Relaxed structures from a DFT study of CHCCCHCHC adsorbed on Ni/Si-terminated NiSi(111)

They can include metastable forms and reference structures, such as a clean host or a free molecule. Learned potentials proposed many of the starting structures, and made any amorphous part.

A slab (C6H3Ni42Si48), relaxed in rev-vdW-DF2 with the first 51 atoms held:
99
Lattice="12.2077 0 0 -3.6401 9.4845 0 0 0 25" pbc="T T F"
Si 10.925 0.632 6
Si 5.643 3.794 6
Si 0.36 6.955 6
Ni 10.224 2.833 6.214
Ni 4.942 5.995 6.214
Ni -0.341 9.156 6.214
Si 5.426 0.475 6.349
Si 0.144 3.637 6.349
Si 7.069 6.798 6.349
Si 1.746 1.488 6.425
Si 8.671 4.65 6.425
Si 3.389 7.811 6.425
Ni 3.874 2.291 6.56
Ni -1.409 5.453 6.56
Ni 5.516 8.614 6.56
Si 8.455 1.331 6.774
Si 3.172 4.492 6.774
Si -2.11 7.654 6.774
Ni 6.365 2.25 7.511
Ni 1.083 5.412 7.511
Ni 8.008 8.573 7.511
Ni -0.119 1.743 7.78
Ni 6.806 4.905 7.78
Ni 1.523 8.066 7.78
Si 9.998 2.662 8.517
Si 4.716 5.824 8.517
Si -0.567 8.985 8.517
Ni 2.372 1.702 8.731
Ni 9.297 4.863 8.731
Ni 4.015 8.025 8.731
Si 6.102 0.357 8.942
Si 4.499 2.505 8.866
Si 0.82 3.518 8.942
Si -0.783 5.667 8.866
Si 7.745 6.68 8.942
Si 6.142 8.828 8.866
Ni 8.229 1.16 9.077
Ni 2.947 4.321 9.077
Ni -2.336 7.483 9.077
Si 0.603 0.2 9.291
Si 7.528 3.361 9.291
Si 2.246 6.522 9.291
Ni 10.721 1.119 10.028
Ni 5.438 4.28 10.028
Ni 0.156 7.441 10.028
Ni 4.236 0.612 10.296
Ni -1.046 3.773 10.296
Ni 5.879 6.934 10.296
Si 2.147 1.531 11.033
Si 9.072 4.692 11.033
Si 3.789 7.854 11.033
Ni 8.368 6.88 11.233
Ni 6.72 0.58 11.303
Ni 1.405 3.722 11.281
Si 8.882 1.375 11.38
Si 3.545 4.485 11.392
Si -0.118 5.549 11.432
Si -1.713 7.671 11.42
Si 5.17 2.385 11.463
Ni 7.304 3.157 11.55
Si 6.895 8.691 11.468
Ni 0.424 0.011 11.617
Ni 2.048 6.374 11.623
Si 1.341 8.572 11.731
Si -0.39 2.224 11.805
Si 6.641 5.384 11.828
Ni 4.531 6.244 12.432
Ni 9.67 3.151 12.643
Ni 5.007 8.901 12.642
Ni -0.799 9.404 12.653
Ni 3.286 2.574 12.801
Ni -2.019 5.743 12.854
Si 1.226 3.256 13.629
Ni 0.572 5.51 13.607
Si 8.155 6.669 13.644
Ni 5.653 2.51 13.742
Si 6.986 0.652 13.826
Ni 1.244 7.91 13.806
Ni 7.325 8.829 13.807
Si 7.729 3.458 13.869
Si -0.928 7.334 13.933
Si 0.8 0.386 14.023
Si 9.405 1.149 13.981
Ni -0.714 1.963 14.02
Si 4.236 4.346 13.988
Ni 6.326 5.233 14.055
Si 2.75 6.156 14.05
Si -1.106 4.158 14.263
Si 5.281 7.362 14.334
Si 4.055 0.942 14.46
C 2.41 0.11 14.895
C 2.738 8.775 14.981
C 3.555 7.549 15.282
C 1.378 9.044 15.419
C -0.997 8.304 15.621
C 0.46 8.06 15.877
H 3.486 7.202 16.328
H -1.721 7.997 16.387
H 0.755 7.185 16.466

A slab (C6H3Ni42Si48), relaxed in rev-vdW-DF2 with the first 51 atoms held:
99
Lattice="12.2077 0 0 -3.6401 9.4845 0 0 0 25" pbc="T T F"
Si 10.925 0.632 6
Si 5.643 3.794 6
Si 0.36 6.955 6
Ni 10.224 2.833 6.214
Ni 4.942 5.995 6.214
Ni -0.341 9.156 6.214
Si 5.426 0.475 6.349
Si 0.144 3.637 6.349
Si 7.069 6.798 6.349
Si 1.746 1.488 6.425
Si 8.671 4.65 6.425
Si 3.389 7.811 6.425
Ni 3.874 2.291 6.56
Ni -1.409 5.453 6.56
Ni 5.516 8.614 6.56
Si 8.455 1.331 6.774
Si 3.172 4.492 6.774
Si -2.11 7.654 6.774
Ni 6.365 2.25 7.511
Ni 1.083 5.412 7.511
Ni 8.008 8.573 7.511
Ni -0.119 1.743 7.78
Ni 6.806 4.905 7.78
Ni 1.523 8.066 7.78
Si 9.998 2.662 8.517
Si 4.716 5.824 8.517
Si -0.567 8.985 8.517
Ni 2.372 1.702 8.731
Ni 9.297 4.863 8.731
Ni 4.015 8.025 8.731
Si 6.102 0.357 8.942
Si 4.499 2.505 8.866
Si 0.82 3.518 8.942
Si -0.783 5.667 8.866
Si 7.745 6.68 8.942
Si 6.142 8.828 8.866
Ni 8.229 1.16 9.077
Ni 2.947 4.321 9.077
Ni -2.336 7.483 9.077
Si 0.603 0.2 9.291
Si 7.528 3.361 9.291
Si 2.246 6.522 9.291
Ni 10.721 1.119 10.028
Ni 5.438 4.28 10.028
Ni 0.156 7.441 10.028
Ni 4.236 0.612 10.296
Ni -1.046 3.773 10.296
Ni 5.879 6.934 10.296
Si 2.147 1.531 11.033
Si 9.072 4.692 11.033
Si 3.789 7.854 11.033
Ni 1.454 3.722 11.21
Ni 6.703 0.561 11.299
Ni 8.344 6.849 11.345
Si 8.848 1.318 11.414
Si 5.138 2.378 11.438
Si 3.573 4.511 11.402
Si -1.703 7.67 11.444
Si -0.099 5.53 11.488
Si 6.827 8.698 11.475
Ni 0.397 0.003 11.606
Ni 7.293 3.166 11.56
Ni 2.018 6.338 11.588
Si -0.266 2.22 11.769
Si 6.542 5.399 11.823
Si 1.297 8.532 11.755
Ni 9.829 3.086 12.47
Ni 4.445 6.301 12.542
Ni -0.803 9.469 12.624
Ni -1.993 5.727 12.839
Ni 4.955 8.951 12.817
Ni 3.266 2.628 12.859
Ni 5.723 2.601 13.607
Si 1.258 3.444 13.613
Si 7.917 3.475 13.692
Ni 0.395 5.692 13.752
Si 8.201 6.664 13.808
Ni 7.341 8.827 13.76
Si 3.013 9.472 13.773
Si 0.908 0.001 14.001
Ni -0.504 1.826 13.959
Si 4.102 4.427 14.046
Ni 6.203 5.185 14.035
Si 2.525 6.402 13.956
Si -1.091 7.555 14.021
Ni 1.108 8.207 13.952
Si 9.511 1.221 14.102
Si -1.062 4.011 14.239
Si 4.227 0.98 14.281
Si 5.689 7.353 14.295
C 8.077 5.019 14.751
C 6.761 1.46 14.989
C 8.102 2.158 15.121
C 5.482 1.788 15.499
C 8.407 4.46 16.055
C 8.406 3.093 16.247
H 5.302 2.49 16.319
H 8.653 5.117 16.898
H 8.59 2.687 17.248

A slab (C6H3Ni42Si48), relaxed in rev-vdW-DF2 with the first 51 atoms held:
99
Lattice="12.2077 0 0 -3.6401 9.4845 0 0 0 25" pbc="T T F"
Si 10.925 0.632 6
Si 5.643 3.794 6
Si 0.36 6.955 6
Ni 10.224 2.833 6.214
Ni 4.942 5.995 6.214
Ni -0.341 9.156 6.214
Si 5.426 0.475 6.349
Si 0.144 3.637 6.349
Si 7.069 6.798 6.349
Si 1.746 1.488 6.425
Si 8.671 4.65 6.425
Si 3.389 7.811 6.425
Ni 3.874 2.291 6.56
Ni -1.409 5.453 6.56
Ni 5.516 8.614 6.56
Si 8.455 1.331 6.774
Si 3.172 4.492 6.774
Si -2.11 7.654 6.774
Ni 6.365 2.25 7.511
Ni 1.083 5.412 7.511
Ni 8.008 8.573 7.511
Ni -0.119 1.743 7.78
Ni 6.806 4.905 7.78
Ni 1.523 8.066 7.78
Si 9.998 2.662 8.517
Si 4.716 5.824 8.517
Si -0.567 8.985 8.517
Ni 2.372 1.702 8.731
Ni 9.297 4.863 8.731
Ni 4.015 8.025 8.731
Si 6.102 0.357 8.942
Si 4.499 2.505 8.866
Si 0.82 3.518 8.942
Si -0.783 5.667 8.866
Si 7.745 6.68 8.942
Si 6.142 8.828 8.866
Ni 8.229 1.16 9.077
Ni 2.947 4.321 9.077
Ni -2.336 7.483 9.077
Si 0.603 0.2 9.291
Si 7.528 3.361 9.291
Si 2.246 6.522 9.291
Ni 10.721 1.119 10.028
Ni 5.438 4.28 10.028
Ni 0.156 7.441 10.028
Ni 4.236 0.612 10.296
Ni -1.046 3.773 10.296
Ni 5.879 6.934 10.296
Si 2.147 1.531 11.033
Si 9.072 4.692 11.033
Si 3.789 7.854 11.033
Ni 6.725 0.543 11.206
Ni 8.355 6.899 11.304
Si 8.857 1.319 11.421
Ni 1.409 3.736 11.396
Si 3.574 4.494 11.444
Si -0.085 5.559 11.382
Si -1.708 7.678 11.4
Si 5.184 2.365 11.476
Si 6.797 8.696 11.499
Ni -3.258 9.479 11.55
Ni 7.303 3.161 11.564
Ni 2.057 6.325 11.618
Si -0.351 2.193 11.795
Si 6.647 5.375 11.789
Si 1.315 8.563 11.776
Ni 9.735 3.113 12.51
Ni 4.549 6.3 12.52
Ni -1.943 5.722 12.69
Ni -0.873 9.425 12.685
Ni 3.305 2.58 12.826
Ni 4.91 8.921 12.891
Si 6.527 0.342 13.596
Ni 0.516 5.617 13.599
Ni 5.727 2.558 13.726
Ni 7.367 8.887 13.723
Si 8.206 6.646 13.794
Si 0.855 0.312 13.882
Si 1.347 3.173 13.851
Si 2.731 6.742 13.887
Ni -0.624 1.987 14.018
Si 7.858 3.251 13.958
Si 4.287 4.368 14.011
Ni 6.454 5.065 13.992
Si -0.943 7.423 13.958
Ni 1.114 8.297 13.975
Si 9.42 1.26 14.059
Si 4.182 0.999 14.311
Si -1.41 4.12 14.281
Si 5.823 7.248 14.314
C -2.354 6.435 14.686
C 1.614 4.653 15.062
C 2.979 5.237 15.129
C 0.41 5.192 15.505
C 10.144 5.368 15.694
H 3.354 5.513 16.127
C -0.706 5.119 16.27
H 9.318 5.091 16.356
H -0.673 4.603 17.238

A slab (C6H3Ni42Si48), relaxed in rev-vdW-DF2 with the first 51 atoms held:
99
Lattice="12.2077 0 0 -3.6401 9.4845 0 0 0 25" pbc="T T F"
Si 10.925 0.632 6
Si 5.643 3.794 6
Si 0.36 6.955 6
Ni 10.224 2.833 6.214
Ni 4.942 5.995 6.214
Ni -0.341 9.156 6.214
Si 5.426 0.475 6.349
Si 0.144 3.637 6.349
Si 7.069 6.798 6.349
Si 1.746 1.488 6.425
Si 8.671 4.65 6.425
Si 3.389 7.811 6.425
Ni 3.874 2.291 6.56
Ni -1.409 5.453 6.56
Ni 5.516 8.614 6.56
Si 8.455 1.331 6.774
Si 3.172 4.492 6.774
Si -2.11 7.654 6.774
Ni 6.365 2.25 7.511
Ni 1.083 5.412 7.511
Ni 8.008 8.573 7.511
Ni -0.119 1.743 7.78
Ni 6.806 4.905 7.78
Ni 1.523 8.066 7.78
Si 9.998 2.662 8.517
Si 4.716 5.824 8.517
Si -0.567 8.985 8.517
Ni 2.372 1.702 8.731
Ni 9.297 4.863 8.731
Ni 4.015 8.025 8.731
Si 6.102 0.357 8.942
Si 4.499 2.505 8.866
Si 0.82 3.518 8.942
Si -0.783 5.667 8.866
Si 7.745 6.68 8.942
Si 6.142 8.828 8.866
Ni 8.229 1.16 9.077
Ni 2.947 4.321 9.077
Ni -2.336 7.483 9.077
Si 0.603 0.2 9.291
Si 7.528 3.361 9.291
Si 2.246 6.522 9.291
Ni 10.721 1.119 10.028
Ni 5.438 4.28 10.028
Ni 0.156 7.441 10.028
Ni 4.236 0.612 10.296
Ni -1.046 3.773 10.296
Ni 5.879 6.934 10.296
Si 2.147 1.531 11.033
Si 9.072 4.692 11.033
Si 3.789 7.854 11.033
Ni 8.393 6.874 11.196
Ni 6.725 0.568 11.291
Ni 1.424 3.729 11.255
Si 8.864 1.392 11.427
Si 3.575 4.468 11.42
Si -0.108 5.546 11.445
Si -1.696 7.686 11.408
Si 6.873 8.687 11.438
Si 5.2 2.369 11.512
Ni 0.392 0.016 11.57
Ni 7.333 3.201 11.611
Ni 2.043 6.332 11.564
Si -0.323 2.228 11.794
Si 6.622 5.401 11.771
Si 1.286 8.529 11.773
Ni 4.487 6.265 12.509
Ni -0.811 9.478 12.559
Ni 9.715 3.178 12.731
Ni 4.981 8.828 12.705
Ni -1.982 5.803 12.819
Ni 3.313 2.591 12.895
Si 6.583 0.142 13.612
Ni 0.503 5.704 13.62
Si 8.201 6.653 13.597
Si 1.252 3.402 13.654
Ni 7.33 8.871 13.715
Ni 5.795 2.492 13.765
Si 0.898 0.079 13.936
Si 9.412 1.171 13.932
Ni 6.399 5.063 13.937
Si 2.62 6.385 13.928
Ni -0.566 1.883 13.978
Si 4.239 4.386 14.032
Si -1.05 7.567 14
Ni 1.165 8.191 13.983
Si 4.18 0.892 14.233
Si 7.916 3.379 14.244
Si 5.831 7.238 14.229
Si -1.03 4.177 14.303
C 7.482 1.397 14.705
C -1.531 4.753 16.045
C 8.495 3.412 16.106
C 7.413 1.299 16.161
C 9.543 4.179 16.33
H -1.136 5.686 16.452
H 6.946 0.437 16.646
C 7.993 2.305 16.873
H 8.069 2.3 17.962
